Relaxed structures from a DFT study of an N dangling bond (backed by two Si) near the interface of nitrided SiO2 on Si(001)

They can include metastable forms and reference structures, such as a clean host or a free molecule. Learned potentials proposed many of the starting structures, and made any amorphous part.

A reaction's end (H5N9O79Si169), relaxed in HSE06:
262
Lattice="12.1738 0 0 0 12.1738 0 0.1774 0.0424 29.7856" pbc="T T T"
O 0.756 5.753 0.152
O 4.85 9.842 0.221
Si 1.562 0.265 0.338
Si 10.645 11.701 0.346
O 7.181 2.657 0.358
Si 8.751 3.053 0.529
Si 4.033 5.365 0.582
Si 10.783 7.88 0.617
Si 5.779 1.932 0.685
O 1.29 3.404 0.669
Si 8.521 6.969 0.739
Si 6.329 10.353 0.696
Si 3.388 9.262 0.751
Si 0.083 6.33 1.569
Si 9.776 1.265 1.724
Si 1.402 2.182 1.745
Si 10.951 9.875 1.83
Si 4.853 3.658 1.943
Si 8.624 4.946 1.902
Si 3.754 7.276 1.895
Si 7.383 8.623 1.906
Si 6.12 0.063 2.03
Si 2.394 10.94 1.965
Si 11.631 1.83 3.097
Si 10.568 5.437 3.1
Si 1.838 6.746 3.143
Si 8.046 0.621 3.237
Si 6.745 4.326 3.213
Si 5.562 7.925 3.242
Si 3.066 2.953 3.261
Si 9.18 9.287 3.262
Si 0.595 10.297 3.269
Si 4.232 11.639 3.294
Si 0.031 0.025 4.537
Si 7.382 2.477 4.547
Si 11.062 3.641 4.525
Si 2.427 4.871 4.495
Si 9.86 7.321 4.452
Si 6.156 6.111 4.605
Si 1.254 8.499 4.601
Si 4.898 9.763 4.568
Si 3.703 1.238 4.696
Si 8.582 11.027 4.674
Si 9.214 3.079 5.896
Si 0.661 4.271 5.922
Si 4.272 5.487 5.879
Si 8.031 6.723 5.876
Si 11.602 7.915 5.928
Si 3.092 9.13 5.932
Si 6.722 10.38 5.943
Si 1.836 0.615 5.958
Si 5.577 1.857 5.955
Si 10.433 11.61 5.972
Si 6.143 0.022 7.311
Si 9.808 1.268 7.292
Si 1.266 2.464 7.297
Si 4.919 3.691 7.276
Si 8.605 4.907 7.266
Si 0.046 6.097 7.282
Si 3.696 7.297 7.278
Si 7.376 8.534 7.257
Si 11.023 9.749 7.294
Si 2.475 10.953 7.288
Si 7.987 0.627 8.639
Si 3.097 3.07 8.646
Si 6.755 4.312 8.621
Si 1.873 6.704 8.648
Si 5.54 7.911 8.617
Si 9.184 9.149 8.638
Si 4.302 11.578 8.641
Si 11.623 1.867 8.659
Si 10.409 5.513 8.651
Si 0.674 10.333 8.66
Si 3.689 1.231 9.986
Si 7.371 2.468 9.96
Si 11.034 3.703 10.005
Si 2.509 4.901 10.024
Si 6.153 6.121 10.019
Si 9.788 7.333 10.018
Si 1.264 8.51 10.034
Si 4.904 9.732 9.983
Si 8.581 10.969 9.996
Si 0.066 12.184 9.977
Si 5.533 1.853 11.293
Si 9.195 3.095 11.317
Si 6.734 10.344 11.325
Si 10.428 11.567 11.328
Si 1.876 0.604 11.358
Si 0.685 4.288 11.379
Si 4.329 5.542 11.401
Si 7.974 6.72 11.395
Si 11.602 7.93 11.4
Si 3.09 9.125 11.386
Si 9.843 1.259 12.609
Si 6.086 12.182 12.626
Si 1.316 2.443 12.706
Si 4.991 3.675 12.671
Si 8.591 4.873 12.739
Si 7.343 8.554 12.737
Si 2.428 10.939 12.739
Si 12.219 6.095 12.751
Si 3.713 7.358 12.821
Si 11.002 9.776 12.752
Si 7.967 0.659 13.839
Si 11.651 1.815 14.026
Si 3.194 3.053 14.007
Si 4.275 11.556 14.028
Si 6.775 4.25 14.103
Si 10.417 5.421 14.122
Si 1.829 6.738 14.138
Si 9.164 9.182 14.086
Si 5.571 7.98 14.188
Si 0.617 10.354 14.183
Si 7.415 2.355 15.343
Si 8.538 11.133 15.29
Si 3.76 1.224 15.368
Si 2.526 4.842 15.351
Si 9.788 7.296 15.371
Si 12.192 0.053 15.513
Si 11.046 3.563 15.475
Si 6.168 6.05 15.483
Si 4.966 9.883 15.542
Si 1.184 8.527 15.592
Si 5.764 1.273 16.601
Si 1.868 0.916 16.726
Si 9.37 2.405 16.657
Si 0.884 3.864 16.689
Si 4.171 5.827 16.707
Si 7.927 6.979 16.718
Si 6.632 11.219 16.674
Si 10.123 12.178 16.678
Si 3.192 8.898 16.802
Si 11.377 8.088 16.876
H 10.796 9.461 16.923
O 3.713 7.365 17.005
O 7.231 8.485 17.011
O 1.394 2.403 17.258
O 0.728 4.887 17.944
H 5.59 1.833 17.967
O 2.325 12.15 17.993
O 9.027 3.209 18.088
O 4.23 5.174 18.202
N 9.975 11.35 18.229
N 7.2 10.806 18.334
N 3.017 9.494 18.445
O 0.425 10.465 18.389
Si 7.042 9.105 18.513
Si 1.962 10.801 18.819
Si 8.412 6.687 19.012
O 5.572 8.758 19.046
Si 8.484 11.673 19.077
Si 11.188 7.47 19.23
Si 11.201 10.575 19.201
O 8.202 1.098 19.268
O 8.134 8.278 19.398
Si 8.386 2.7 19.49
Si 0.841 5.226 19.517
O 7.157 5.836 19.544
Si 4.073 8.745 19.614
Si 3.812 5.595 19.717
N 9.953 6.208 19.659
O 0.426 6.792 19.7
O 6.911 3.288 19.868
O 3.721 7.196 19.932
N 10.959 9.017 20.045
O 2.342 4.989 20.058
O 11.884 4.342 20.263
O 1.986 11.054 20.413
O 11.348 11.697 20.381
Si 6.547 4.727 20.535
O 8.769 11.16 20.591
Si 10.373 4.798 20.686
O 4.948 4.921 20.655
N 9.392 3.308 20.779
O 4.03 9.61 20.988
Si 10.092 11.68 21.405
Si 2.905 10.573 21.652
Si 10.715 9.021 21.783
O 7.314 4.985 21.938
O 9.843 0.91 22.058
O 10.512 5.334 22.227
O 9.405 8.204 22.248
Si 9.311 2.403 22.291
O 3.465 11.917 22.345
O 10.472 10.504 22.415
O 12.012 8.478 22.588
O 2.131 9.708 22.76
O 7.849 2.222 23.003
O 5.833 0.511 23.069
O 10.377 3.011 23.322
Si 7.033 5.637 23.389
Si 10.989 4.485 23.528
O 5.437 5.516 23.489
O 7.417 7.205 23.533
Si 4.308 0.326 23.576
O 0.421 4.424 23.632
Si 0.916 9.108 23.618
Si 8.719 8.163 23.725
Si 6.985 1.227 23.966
O 2.889 5.241 24.045
O 3.843 1.775 24.162
O 8.359 9.635 24.326
O 7.904 0.057 24.54
O 7.785 4.777 24.531
O 1.396 7.908 24.587
O 0.35 10.268 24.578
Si 1.561 4.637 24.744
Si 4.369 5.415 24.663
H 9.643 7.526 24.656
O 4.193 11.44 24.804
O 10.356 5.047 24.895
O 10.263 11.424 25.084
O 6.183 1.963 25.197
Si 8.706 10.991 25.16
Si 4.638 2.447 25.441
O 4.65 4.067 25.515
O 4.53 6.772 25.53
O 1.876 3.295 25.58
Si 8.969 4.628 25.637
Si 11.64 10.923 25.746
O 1.075 5.659 25.875
O 5.357 9.381 25.92
Si 0.875 7.231 25.959
O 9.056 3.15 26.248
O 11.487 7.464 26.244
Si 4.365 10.645 26.172
Si 5.259 7.849 26.488
O 0.314 12.074 26.483
O 2.981 10.016 26.736
O 8.337 10.789 26.724
O 8.706 5.665 26.828
N 3.78 2.003 26.897
O 6.732 7.372 26.855
O 11.242 9.902 26.931
Si 2.3 2.909 27.093
O 1.689 7.794 27.222
O 9.207 8.202 27.276
Si 10.801 8.421 27.343
O 4.896 11.686 27.348
O 10.822 1.595 27.471
Si 8.155 7.001 27.499
Si 9.329 2.254 27.599
Si 2.855 8.74 27.741
Si 12.208 0.874 27.754
O 1.188 1.986 27.767
O 4.282 7.96 27.777
N 8.215 1.097 27.916
Si 4.188 0.832 28.079
O 2.363 4.213 28.079
Si 8.465 11.694 28.074
H 6.279 11.089 28.329
O 9.515 3.353 28.828
O 11.339 8.106 28.819
O 2.906 0.344 28.947
O 7.072 10.903 28.895
O 9.697 11.195 29.044
O 5.244 1.466 29.104
O 7.968 6.769 29.074
H 5.125 5.611 29.216
N 12.321 0.091 29.328
O 2.557 9.178 29.252
Si 2.096 4.681 29.625
